Relaxed structures from a DFT study of the reaction I* + H* → HI(g) (recombinative desorption) at neighbouring atoms of two dimers in one row (Ge-I and Ge-H) on otherwise H-covered Si(001)-2×1

They can include metastable forms and reference structures, such as a clean host or a free molecule. Learned potentials proposed many of the starting structures, and made any amorphous part.

A slab (Ge2H47ISi110), relaxed in r2SCAN+rVV10 with the first 64 atoms held:
160
Lattice="15.3748 0 0 0 15.3748 0 0 0 25" pbc="T T F"
H 1.922 0.789 6
H 5.766 0.789 6
H 9.609 0.789 6
H 13.453 0.789 6
H 1.922 3.055 6
H 5.766 3.055 6
H 9.609 3.055 6
H 13.453 3.055 6
H 1.922 4.633 6
H 5.766 4.633 6
H 9.609 4.633 6
H 13.453 4.633 6
H 1.922 6.899 6
H 5.766 6.899 6
H 9.609 6.899 6
H 13.453 6.899 6
H 1.922 8.476 6
H 5.766 8.476 6
H 9.609 8.476 6
H 13.453 8.476 6
H 1.922 10.742 6
H 5.766 10.742 6
H 9.609 10.742 6
H 13.453 10.742 6
H 1.922 12.32 6
H 5.766 12.32 6
H 9.609 12.32 6
H 13.453 12.32 6
H 1.922 14.586 6
H 5.766 14.586 6
H 9.609 14.586 6
H 13.453 14.586 6
Si 1.922 1.922 6.968
Si 5.766 1.922 6.968
Si 9.609 1.922 6.968
Si 13.453 1.922 6.968
Si 1.922 5.766 6.968
Si 5.766 5.766 6.968
Si 9.609 5.766 6.968
Si 13.453 5.766 6.968
Si 1.922 9.609 6.968
Si 5.766 9.609 6.968
Si 9.609 9.609 6.968
Si 13.453 9.609 6.968
Si 1.922 13.453 6.968
Si 5.766 13.453 6.968
Si 9.609 13.453 6.968
Si 13.453 13.453 6.968
Si 0 1.922 8.327
Si 3.844 1.922 8.327
Si 7.687 1.922 8.327
Si 11.531 1.922 8.327
Si 0 5.766 8.327
Si 3.844 5.766 8.327
Si 7.687 5.766 8.327
Si 11.531 5.766 8.327
Si 0 9.609 8.327
Si 3.844 9.609 8.327
Si 7.687 9.609 8.327
Si 11.531 9.609 8.327
Si 0 13.453 8.327
Si 3.844 13.453 8.327
Si 7.687 13.453 8.327
Si 11.531 13.453 8.327
Si 3.876 0 9.684
Si 7.655 0 9.685
Si 11.565 0 9.683
Si 15.342 0 9.684
Si 3.874 3.843 9.681
Si 7.655 3.844 9.685
Si 11.566 3.843 9.682
Si 15.343 3.843 9.684
Si 3.875 7.687 9.684
Si 7.655 7.688 9.685
Si 11.564 7.687 9.685
Si 15.342 7.687 9.684
Si 3.874 11.532 9.683
Si 7.655 11.531 9.686
Si 11.564 11.532 9.685
Si 15.342 11.531 9.684
Si 1.922 0 10.959
Si 9.612 0 10.958
Si 1.922 3.844 10.959
Si 9.613 3.842 10.956
Si 1.922 7.687 10.96
Si 9.609 7.688 10.961
Si 1.921 11.531 10.959
Si 9.61 11.533 10.961
Si 5.764 0.001 11.125
Si 13.454 0.001 11.125
Si 5.761 3.84 11.121
Si 13.455 3.842 11.124
Si 5.764 7.686 11.125
Si 13.453 7.687 11.126
Si 5.763 11.535 11.124
Si 13.454 11.533 11.125
Si 1.922 1.922 12.275
Si 9.61 1.922 12.274
Si 1.923 5.765 12.276
Si 9.615 5.764 12.274
Si 1.922 9.609 12.276
Si 9.613 9.609 12.279
Si 1.921 13.453 12.275
Si 9.609 13.455 12.278
Si 5.763 1.922 12.528
Si 13.454 1.922 12.528
Si 5.751 5.76 12.521
Si 13.457 5.762 12.526
Si 5.749 9.612 12.521
Si 13.457 9.611 12.525
Si 5.762 13.456 12.528
Si 13.453 13.455 12.527
Si 7.784 5.713 13.743
Si 7.78 9.636 13.743
Si 0.109 1.922 13.768
Si 3.733 1.922 13.769
Si 7.796 1.923 13.765
Si 11.422 1.922 13.768
Si 0.11 5.765 13.768
Si 3.731 5.766 13.775
Si 11.429 5.758 13.771
Si 0.109 9.609 13.768
Si 3.73 9.608 13.775
Si 11.431 9.613 13.773
Si 0.109 13.453 13.768
Si 3.732 13.453 13.77
Si 7.793 13.479 13.764
Si 11.424 13.456 13.77
Si 0.717 0 14.988
Si 3.125 0.001 14.989
Si 8.403 0.012 14.989
Si 10.812 0.003 14.99
Si 0.717 3.843 14.989
Si 3.126 3.843 14.992
Si 8.404 3.829 14.996
Si 10.812 3.84 14.993
Si 0.717 7.687 14.987
Si 3.125 7.687 14.998
Ge 8.412 7.676 14.95
Si 10.865 7.685 14.997
Si 0.717 11.531 14.988
Si 3.125 11.532 14.992
Ge 8.399 11.546 15.034
Si 10.845 11.534 15.001
H 0.18 0 16.381
H 3.661 0.001 16.382
H 7.864 0.009 16.381
H 11.348 0.005 16.383
H 0.178 3.843 16.381
H 3.662 3.842 16.385
H 7.856 3.842 16.383
H 11.35 3.84 16.386
H 0.176 7.687 16.379
H 3.654 7.688 16.392
H 11.356 7.683 16.404
H 0.179 11.531 16.381
H 3.661 11.533 16.384
H 11.392 11.535 16.389
H 7.835 11.53 16.459
I 7.408 7.679 17.306
